Relaxed crystal structures

Ta2WRu5B2 (P4/mbm), relaxed in r2SCAN:
{"group": "P4/mbm", "cell": {"a": 9.438, "c": 2.933}, "sites": [["Ta", "4g", 0.1772, 0.6772, 0], ["W", "2a", 0, 0, 0], ["Ru", "8j", 0.071, 0.2193, 0.5], ["Ru", "2c", 0, 0.5, 0.5], ["B", "4g", 0.6207, 0.1207, 0]]}

TaWReRu (F-43m), relaxed in r2SCAN:
{"group": "F-43m", "cell": {"a": 6.285}, "sites": [["Ru", "4a", 0, 0, 0], ["Re", "4b", 0.5, 0.5, 0.5], ["Ta", "4c", 0.25, 0.25, 0.25], ["W", "4d", 0.75, 0.75, 0.75]]}

ReRu2B5 (P-6m2), relaxed in r2SCAN:
{"group": "P-6m2", "cell": {"a": 2.899, "c": 10.152}, "sites": [["Re", "1a", 0, 0, 0], ["B", "2h", "1/3", "2/3", 0.1453], ["B", "2g", 0, 0, 0.2179], ["Ru", "2h", "1/3", "2/3", 0.3612], ["B", "1b", 0, 0, 0.5]]}

WRuB (Pmma), relaxed in r2SCAN:
{"group": "Pmma", "cell": {"a": 10.825, "b": 2.975, "c": 6.454}, "sites": [["W", "2f", 0.25, 0.5, 0.1552], ["W", "4j", 0.0376, 0.5, 0.7939], ["Ru", "2e", 0.25, 0, 0.8087], ["Ru", "4i", 0.1199, 0, 0.4474], ["B", "4i", 0.0908, 0, 0.055], ["B", "2f", 0.25, 0.5, 0.5519]]}

Re2Ru5B13 (P-6m2), relaxed in r2SCAN:
{"group": "P-6m2", "cell": {"a": 2.907, "c": 24.696}, "sites": [["Ru", "1a", 0, 0, 0], ["B", "2h", "1/3", "2/3", 0.0594], ["B", "2g", 0, 0, 0.0892], ["Re", "2h", "1/3", "2/3", 0.1488], ["B", "2g", 0, 0, 0.2086], ["B", "2h", "1/3", "2/3", 0.238], ["Ru", "2g", 0, 0, 0.298], ["B", "2h", "1/3", "2/3", 0.355], ["B", "2g", 0, 0, 0.3867], ["Ru", "2h", "1/3", "2/3", 0.4431], ["B", "1b", 0, 0, 0.5]]}

Re2Ru5B13 (P3m1), relaxed in r2SCAN:
{"group": "P3m1", "cell": {"a": 2.907, "c": 24.717}, "sites": [["B", "1a", 0, 0, 0], ["Ru", "1b", "1/3", "2/3", 0.056], ["B", "1a", 0, 0, 0.1147], ["B", "1b", "1/3", "2/3", 0.1448], ["Re", "1a", 0, 0, 0.2039], ["B", "1b", "1/3", "2/3", 0.2655], ["B", "1a", 0, 0, 0.2939], ["Re", "1b", "1/3", "2/3", 0.3555], ["B", "1a", 0, 0, 0.4147], ["B", "1b", "1/3", "2/3", 0.4441], ["Ru", "1a", 0, 0, 0.5043], ["B", "1b", "1/3", "2/3", 0.5613], ["B", "1a", 0, 0, 0.5924], ["Ru", "1b", "1/3", "2/3", 0.6504], ["B", "1a", 0, 0, 0.708], ["B", "1b", "1/3", "2/3", 0.7392], ["Ru", "1a", 0, 0, 0.7967], ["B", "1b", "1/3", "2/3", 0.8547], ["B", "1a", 0, 0, 0.886], ["Ru", "1b", "1/3", "2/3", 0.9422]]}
